Relaxed structures from a DFT study of O on As's site at the As core of the 30° Shockley partial in GaAs (F-43m)

They can include metastable forms and reference structures, such as a clean host or a free molecule. Learned potentials proposed many of the starting structures, and made any amorphous part.

The defect in the dipole's cell (As287Ga288O), relaxed in r2SCAN:
576
Lattice="21.4436 -19.6645 0.9696 20.3312 19.6645 -0.8532 0 0 16.0337" pbc="T T T"
As 12.499 9.403 -0.362
Ga 28.726 10.259 -0.291
As 17.181 6.121 -0.187
As 24.151 6.129 -0.154
Ga 19.503 6.935 -0.155
Ga 26.457 6.952 -0.207
As 19.487 9.391 -0.167
As 26.431 9.407 -0.211
Ga 14.83 10.212 -0.236
Ga 21.805 10.21 -0.161
As 14.858 12.675 -0.207
Ga 24.128 13.492 -0.153
Ga 24.212 3.674 -0.1
As 21.816 12.666 -0.125
Ga 17.189 13.487 -0.135
As 24.162 15.942 -0.073
Ga 22.01 0.399 0.041
As 17.259 15.944 -0.047
Ga 19.592 16.776 -0.022
As 12.757 -0.454 0.097
Ga 26.86 -2.859 0.236
Ga 12.941 -2.891 0.278
As 29.297 -6.942 0.403
Ga 10.692 -6.146 0.43
As 10.664 -3.706 0.433
As 31.644 -3.587 0.395
Ga 31.625 -6.071 0.496
As 8.395 -6.968 0.597
Ga 6.124 -2.859 0.744
Ga 34.001 -2.808 0.861
As 6.301 -0.414 0.87
Ga 4.021 0.411 0.925
As 41.237 -0.424 1.099
Ga 38.946 0.412 1.164
As 4.258 2.86 1.205
As 34.166 -0.365 1.285
Ga 6.642 3.594 1.274
As 6.665 6.082 1.364
Ga 34.49 3.755 1.505
As 34.526 6.198 1.535
Ga 8.991 6.915 1.558
Ga 11.33 10.247 1.616
As 11.418 2.796 1.703
As 32.191 2.997 1.676
As 13.686 6.125 1.724
Ga 29.908 7.012 1.67
As 29.888 9.454 1.688
As 9.411 -0.537 1.79
Ga 13.719 3.664 1.807
Ga 27.677 3.685 1.849
As 27.621 6.143 1.788
Ga 16.01 6.941 1.805
Ga 22.985 6.936 1.85
As 16 9.4 1.783
As 22.959 9.39 1.84
Ga 18.325 10.212 1.835
Ga 25.269 10.21 1.803
As 25.265 12.659 1.836
As 18.412 2.853 1.903
As 25.379 2.858 1.908
Ga 20.728 3.665 1.915
As 20.671 6.12 1.858
As 18.344 12.671 1.872
Ga 20.665 13.49 1.888
As 23.21 -0.421 2.042
As 30.043 -0.407 1.954
Ga 18.514 0.401 2.04
Ga 25.513 0.403 2.007
As 20.721 15.948 1.976
Ga 23.04 16.783 1.955
As 16.198 -0.414 2.062
Ga 11.595 0.352 2.108
As 18.74 -16.788 2.21
Ga 21.056 -15.962 2.176
As 21.038 -3.685 2.184
Ga 16.38 -2.862 2.201
Ga 23.352 -2.873 2.188
As 21.115 -13.505 2.254
Ga 16.5 -12.664 2.312
Ga 23.439 -12.692 2.264
As 16.502 -10.215 2.331
As 23.457 -10.233 2.291
Ga 18.813 -9.404 2.289
Ga 25.784 -9.426 2.335
As 18.788 -6.951 2.268
As 25.772 -6.965 2.307
Ga 14.142 -6.139 2.339
Ga 21.101 -6.139 2.255
As 14.09 -3.691 2.289
As 28.053 -3.681 2.284
Ga 30.374 -2.822 2.321
Ga 11.861 -9.385 2.443
As 11.831 -6.93 2.448
Ga 28.096 -6.139 2.379
Ga 32.171 0.656 2.38
As 30.453 -10.269 2.485
As 32.795 -6.938 2.535
Ga 9.516 -2.844 2.453
Ga 7.235 -6.179 2.624
As 7.254 -3.747 2.689
Ga 35.136 -6.152 2.755
As 35.194 -3.692 2.844
Ga 37.55 -2.89 2.935
As 2.885 -0.418 2.948
Ga 7.532 0.388 2.942
Ga 0.59 0.415 3.023
As 37.795 -0.435 3.149
Ga 35.511 0.371 3.251
As 7.787 2.826 3.327
As 35.619 2.862 3.461
Ga 10.157 3.585 3.619
As 10.165 6.072 3.602
Ga 33.374 7.012 3.552
Ga 31.084 3.853 3.689
As 31.049 6.269 3.677
Ga 12.49 6.93 3.7
As 12.496 9.406 3.65
Ga 28.734 10.231 3.718
As 14.92 2.849 3.844
As 28.84 2.865 3.841
As 17.185 6.123 3.824
Ga 26.46 6.951 3.798
As 19.487 9.392 3.842
As 26.43 9.401 3.796
Ga 14.827 10.22 3.775
Ga 21.804 10.209 3.848
As 14.849 12.684 3.805
As 21.906 2.851 3.929
Ga 17.24 3.667 3.893
Ga 24.211 3.669 3.906
As 24.154 6.124 3.851
Ga 19.505 6.936 3.856
As 21.814 12.666 3.884
Ga 17.182 13.49 3.878
Ga 24.127 13.487 3.856
As 24.171 15.943 3.937
As 19.733 -0.417 4.038
Ga 22.035 0.398 4.029
Ga 28.911 0.382 3.978
As 17.239 15.948 3.974
Ga 19.569 16.778 3.992
As 26.624 -0.422 4.054
Ga 15.037 0.4 4.076
As 22.203 -16.786 4.173
Ga 17.584 -15.962 4.229
Ga 24.538 -15.964 4.18
As 17.565 -3.686 4.2
As 24.53 -3.695 4.216
Ga 19.867 -2.869 4.175
As 12.726 -0.434 4.179
As 17.644 -13.503 4.299
As 24.598 -13.507 4.269
Ga 19.956 -12.685 4.265
Ga 26.939 -12.715 4.324
As 19.969 -10.227 4.291
As 26.961 -10.244 4.349
Ga 15.346 -9.404 4.345
Ga 22.288 -9.415 4.29
As 15.32 -6.958 4.326
As 22.268 -6.958 4.269
Ga 24.59 -6.15 4.294
Ga 17.624 -6.138 4.27
Ga 12.923 -2.877 4.294
Ga 26.848 -2.868 4.252
As 13.037 -10.212 4.417
As 29.301 -6.937 4.409
As 31.662 -3.583 4.4
Ga 29.291 -9.413 4.46
Ga 10.669 -6.122 4.478
Ga 31.632 -6.068 4.501
As 10.623 -3.66 4.486
As 8.385 -6.991 4.604
Ga 6.156 -2.906 4.731
Ga 34.043 -2.844 4.854
As 6.337 -0.444 4.905
Ga 32.256 0.653 4.866
Ga 4.052 0.419 4.969
As 41.176 -0.421 5.122
Ga 38.883 0.415 5.201
As 4.245 2.877 5.218
As 34.383 -0.428 5.281
Ga 6.593 3.694 5.291
As 6.647 6.149 5.386
Ga 34.511 3.764 5.482
As 34.531 6.207 5.54
As 32.228 2.98 5.64
Ga 8.99 6.931 5.564
Ga 11.33 10.257 5.626
As 11.38 2.784 5.716
As 13.674 6.111 5.734
Ga 29.901 7.008 5.71
As 29.889 9.443 5.712
Ga 13.714 3.645 5.813
Ga 27.666 3.684 5.828
As 27.614 6.14 5.797
Ga 16.004 6.933 5.812
As 15.996 9.394 5.789
As 22.958 9.387 5.848
Ga 18.322 10.206 5.843
Ga 25.267 10.199 5.812
As 25.257 12.648 5.848
As 30.24 -0.35 5.948
As 18.432 2.855 5.912
As 25.369 2.854 5.917
Ga 20.742 3.668 5.925
As 20.677 6.122 5.866
Ga 22.989 6.934 5.856
As 18.341 12.664 5.878
Ga 20.661 13.485 5.895
As 16.299 -0.423 6.046
Ga 18.586 0.403 6.034
Ga 25.471 0.399 6.042
As 20.714 15.942 5.978
Ga 23.028 16.779 5.956
As 23.177 -0.425 6.065
As 18.724 -16.785 6.221
Ga 21.043 -15.958 6.185
As 21.035 -3.688 6.195
Ga 16.407 -2.874 6.199
Ga 23.347 -2.877 6.2
Ga 11.619 0.375 6.244
As 21.11 -13.502 6.263
Ga 16.506 -12.664 6.317
Ga 23.434 -12.683 6.272
As 16.503 -10.215 6.342
As 23.457 -10.226 6.299
Ga 18.814 -9.405 6.3
Ga 25.787 -9.419 6.342
As 18.785 -6.951 6.28
As 25.78 -6.956 6.313
Ga 14.16 -6.161 6.337
Ga 21.099 -6.142 6.266
As 14.118 -3.712 6.268
As 28.075 -3.66 6.288
Ga 30.402 -2.784 6.319
Ga 11.876 -9.437 6.436
As 11.864 -7.001 6.423
Ga 28.108 -6.124 6.385
As 30.454 -10.257 6.494
As 32.793 -6.931 6.547
Ga 7.229 -6.211 6.632
Ga 9.525 -3.007 6.604
As 7.226 -3.775 6.718
Ga 35.133 -6.146 6.776
As 35.18 -3.685 6.881
As 2.849 -0.419 6.941
Ga 37.531 -2.874 6.958
Ga 0.571 0.42 7.01
Ga 7.333 0.432 6.985
As 9.508 -0.614 7.235
As 37.722 -0.414 7.207
Ga 35.421 0.448 7.339
As 7.755 2.851 7.308
As 35.603 2.909 7.481
Ga 10.149 3.596 7.638
As 10.155 6.079 7.609
Ga 33.371 7.002 7.569
Ga 31.085 3.733 7.678
As 31.068 6.186 7.68
Ga 12.486 6.931 7.708
As 12.494 9.406 7.657
Ga 28.723 10.226 7.728
As 14.942 2.849 7.848
As 28.811 2.887 7.841
As 17.192 6.131 7.831
Ga 26.454 6.938 7.811
As 26.425 9.389 7.806
Ga 14.828 10.214 7.783
As 14.857 12.676 7.812
Ga 28.994 0.441 7.913
As 21.907 2.849 7.944
Ga 17.253 3.678 7.895
Ga 24.212 3.669 7.918
As 24.148 6.122 7.864
Ga 19.511 6.939 7.864
As 19.487 9.394 7.851
Ga 21.803 10.207 7.857
As 21.806 12.662 7.893
Ga 17.188 13.488 7.885
Ga 24.117 13.479 7.865
As 24.139 15.932 7.943
As 26.691 -0.41 8.031
As 17.254 15.946 7.974
Ga 19.585 16.779 8.002
As 12.963 -0.461 8.131
As 19.717 -0.418 8.077
Ga 15.206 0.408 8.054
Ga 22.018 0.395 8.059
As 22.191 -16.783 8.18
Ga 17.586 -15.957 8.248
Ga 24.52 -15.954 8.191
As 17.563 -3.688 8.216
As 24.539 -3.69 8.224
Ga 19.866 -2.87 8.188
As 17.643 -13.499 8.312
As 24.591 -13.499 8.279
Ga 19.958 -12.684 8.278
As 19.972 -10.227 8.301
Ga 22.291 -9.414 8.302
As 15.314 -6.963 8.342
As 22.273 -6.957 8.278
Ga 17.62 -6.141 8.285
Ga 24.596 -6.149 8.303
Ga 12.988 -2.92 8.284
Ga 26.859 -2.86 8.253
Ga 26.925 -12.691 8.351
As 13.026 -10.214 8.446
As 26.955 -10.229 8.367
Ga 15.339 -9.412 8.357
As 29.297 -6.936 8.421
As 31.645 -3.584 8.413
Ga 29.289 -9.412 8.472
Ga 10.732 -6.301 8.474
Ga 31.626 -6.067 8.514
As 10.758 -3.895 8.471
As 8.394 -7.008 8.609
Ga 6.105 -2.904 8.739
Ga 34.002 -2.806 8.879
As 6.144 -0.435 8.914
Ga 3.91 0.437 9
As 41.234 -0.423 9.141
Ga 38.944 0.412 9.193
As 4.223 2.881 9.226
As 34.17 -0.362 9.301
Ga 6.584 3.679 9.301
As 6.641 6.137 9.399
Ga 34.491 3.754 9.524
As 34.526 6.198 9.557
Ga 8.986 6.921 9.58
Ga 11.329 10.249 9.637
As 11.421 2.802 9.704
As 32.191 2.998 9.694
As 13.685 6.126 9.737
Ga 29.907 7.005 9.691
As 29.89 9.445 9.713
As 9.582 -0.624 9.755
Ga 13.732 3.667 9.809
As 27.62 6.14 9.808
Ga 16.011 6.942 9.82
As 16 9.4 9.801
Ga 25.271 10.206 9.818
As 25.267 12.656 9.849
As 18.423 2.854 9.925
As 25.378 2.857 9.927
Ga 20.736 3.668 9.936
Ga 27.677 3.682 9.868
As 20.675 6.122 9.877
Ga 22.987 6.937 9.868
As 22.961 9.39 9.858
Ga 18.325 10.213 9.854
As 18.344 12.671 9.891
Ga 20.666 13.49 9.91
As 30.042 -0.407 9.971
Ga 25.513 0.402 10.026
As 20.72 15.947 9.996
Ga 23.039 16.781 9.978
As 16.262 -0.419 10.12
As 23.21 -0.422 10.065
Ga 11.766 0.382 10.064
Ga 18.56 0.403 10.081
As 18.736 -16.787 10.232
Ga 21.051 -15.959 10.203
As 21.04 -3.686 10.205
Ga 16.412 -2.87 10.22
Ga 23.354 -2.875 10.208
As 21.113 -13.504 10.277
Ga 16.501 -12.666 10.331
Ga 23.436 -12.69 10.291
As 23.455 -10.232 10.314
Ga 18.814 -9.406 10.308
As 18.79 -6.953 10.289
As 25.771 -6.965 10.33
Ga 21.103 -6.141 10.274
As 14.127 -3.713 10.296
As 28.051 -3.68 10.302
Ga 30.372 -2.821 10.338
As 16.503 -10.217 10.353
Ga 25.783 -9.426 10.365
Ga 14.158 -6.161 10.357
Ga 28.095 -6.138 10.398
Ga 9.566 -3.005 10.398
Ga 32.171 0.656 10.396
As 30.451 -10.264 10.505
Ga 11.874 -9.425 10.483
As 11.858 -6.982 10.508
As 32.794 -6.937 10.554
Ga 7.24 -6.195 10.626
As 7.261 -3.759 10.682
Ga 35.135 -6.152 10.775
Ga 7.51 0.378 10.802
As 35.192 -3.692 10.863
Ga 37.548 -2.89 10.956
As 2.882 -0.424 11.032
Ga 0.588 0.416 11.077
As 37.791 -0.436 11.174
Ga 35.508 0.37 11.272
As 7.799 2.803 11.279
As 35.619 2.86 11.481
Ga 10.16 3.564 11.64
As 10.162 6.055 11.613
Ga 33.377 7.006 11.582
Ga 31.084 3.853 11.708
As 31.05 6.269 11.699
Ga 12.485 6.917 11.718
As 12.493 9.396 11.667
Ga 28.737 10.246 11.738
As 17.182 6.12 11.84
Ga 26.463 6.958 11.818
As 26.434 9.411 11.814
Ga 14.823 10.213 11.794
As 14.848 12.679 11.823
As 14.911 2.843 11.857
As 21.91 2.853 11.95
As 28.84 2.865 11.86
Ga 17.236 3.665 11.909
Ga 24.214 3.673 11.926
As 24.157 6.129 11.87
Ga 19.505 6.936 11.874
As 19.49 9.393 11.859
Ga 21.808 10.213 11.867
As 21.826 12.67 11.901
Ga 17.18 13.486 11.898
Ga 24.142 13.495 11.873
As 24.199 15.95 11.944
Ga 28.912 0.383 11.996
As 17.24 15.944 11.993
Ga 19.571 16.773 12.014
As 19.745 -0.417 12.083
As 26.624 -0.421 12.074
Ga 15.028 0.4 12.095
Ga 22.044 0.4 12.06
As 22.203 -16.786 12.201
Ga 24.54 -15.967 12.221
As 17.57 -3.687 12.23
As 24.53 -3.694 12.237
Ga 19.871 -2.87 12.199
As 12.704 -0.448 12.184
Ga 17.582 -15.962 12.252
As 17.643 -13.503 12.32
As 24.597 -13.51 12.3
Ga 19.955 -12.684 12.287
As 19.969 -10.227 12.312
Ga 22.287 -9.414 12.313
As 22.268 -6.958 12.289
Ga 17.628 -6.139 12.293
Ga 24.59 -6.15 12.316
Ga 12.946 -2.886 12.273
Ga 26.848 -2.867 12.271
Ga 26.939 -12.722 12.382
As 26.961 -10.25 12.384
Ga 15.348 -9.404 12.368
As 15.324 -6.957 12.355
As 29.3 -6.939 12.428
As 31.66 -3.584 12.417
As 13.044 -10.221 12.46
Ga 29.289 -9.415 12.483
Ga 10.67 -6.107 12.501
Ga 31.63 -6.07 12.519
As 10.64 -3.626 12.491
As 8.389 -6.969 12.622
Ga 6.186 -2.884 12.73
Ga 34.04 -2.846 12.873
As 6.544 -0.455 12.922
Ga 32.253 0.652 12.882
Ga 4.194 0.394 13.004
As 41.167 -0.426 13.156
Ga 38.877 0.415 13.227
As 4.289 2.855 13.237
As 34.378 -0.431 13.299
Ga 6.665 3.584 13.335
As 6.674 6.073 13.417
Ga 34.511 3.76 13.503
As 34.534 6.202 13.564
Ga 8.997 6.914 13.583
Ga 11.329 10.249 13.643
As 11.311 2.675 13.73
As 32.228 2.978 13.658
As 13.649 6.063 13.747
Ga 29.902 7.019 13.728
As 29.889 9.458 13.732
Ga 13.664 3.576 13.826
Ga 27.669 3.689 13.846
As 27.616 6.147 13.816
Ga 15.983 6.906 13.827
As 15.987 9.374 13.806
Ga 25.287 10.237 13.829
As 18.425 2.857 13.931
As 25.372 2.858 13.936
Ga 20.739 3.672 13.942
As 20.681 6.128 13.883
Ga 22.995 6.948 13.873
As 22.975 9.406 13.865
Ga 18.316 10.196 13.859
As 18.343 12.657 13.894
As 25.3 12.698 13.864
Ga 20.665 13.483 13.912
As 30.24 -0.351 13.966
As 20.73 15.94 13.992
Ga 23.052 16.775 13.968
As 16.255 -0.42 14.079
As 23.184 -0.423 14.09
Ga 18.556 0.406 14.06
Ga 25.476 0.403 14.063
As 18.725 -16.786 14.242
Ga 21.046 -15.959 14.211
As 21.035 -3.687 14.219
Ga 16.388 -2.871 14.218
Ga 23.348 -2.875 14.22
Ga 11.327 0.188 14.184
As 21.11 -13.503 14.284
Ga 16.506 -12.662 14.338
Ga 23.434 -12.686 14.299
As 23.457 -10.228 14.32
Ga 18.814 -9.403 14.32
As 18.786 -6.95 14.303
As 25.78 -6.957 14.335
Ga 21.099 -6.141 14.286
As 14.095 -3.691 14.293
As 28.075 -3.662 14.306
Ga 30.401 -2.785 14.337
As 16.504 -10.212 14.365
Ga 25.787 -9.42 14.369
Ga 14.153 -6.139 14.356
Ga 28.107 -6.126 14.404
O 9.601 -0.707 14.425
As 30.454 -10.27 14.51
Ga 11.869 -9.406 14.463
As 11.851 -6.959 14.458
Ga 9.56 -2.664 14.531
As 32.791 -6.937 14.564
Ga 7.278 -6.116 14.653
As 7.296 -3.649 14.734
Ga 35.13 -6.15 14.793
As 35.178 -3.689 14.897
As 2.899 -0.427 14.934
Ga 37.529 -2.878 14.975
Ga 7.908 0.167 15.039
Ga 0.609 0.418 15.015
As 37.711 -0.417 15.224
As 7.89 2.695 15.337
Ga 35.414 0.446 15.357
As 35.603 2.906 15.5
As 10.173 6.079 15.623
Ga 33.369 7.01 15.585
Ga 10.183 3.603 15.67
Ga 31.085 3.735 15.694
As 31.069 6.189 15.695
Ga 12.495 6.928 15.724
Ga 28.997 0.442 15.93
As 14.909 2.841 15.865
As 28.813 2.889 15.857
Ga 17.229 3.666 15.909
As 26.696 -0.409 16.049
Ga 15.046 0.394 16.04
As 21.906 2.853 15.959
As 19.705 -0.416 16.091
As 22.214 -16.786 16.194
Ga 24.553 -15.972 16.208
As 17.548 -3.681 16.236
As 24.541 -3.688 16.241
Ga 19.854 -2.868 16.206
Ga 17.584 -15.957 16.265
As 17.643 -13.499 16.329
As 24.603 -13.513 16.293
Ga 19.956 -12.683 16.295
As 19.973 -10.226 16.319
Ga 22.29 -9.412 16.319
As 22.274 -6.956 16.295
Ga 17.613 -6.135 16.302
Ga 24.596 -6.145 16.32
Ga 26.945 -12.724 16.365
As 26.962 -10.252 16.381
Ga 15.336 -9.399 16.374
As 15.305 -6.948 16.361
As 13.024 -10.202 16.46
Ga 29.29 -9.419 16.487
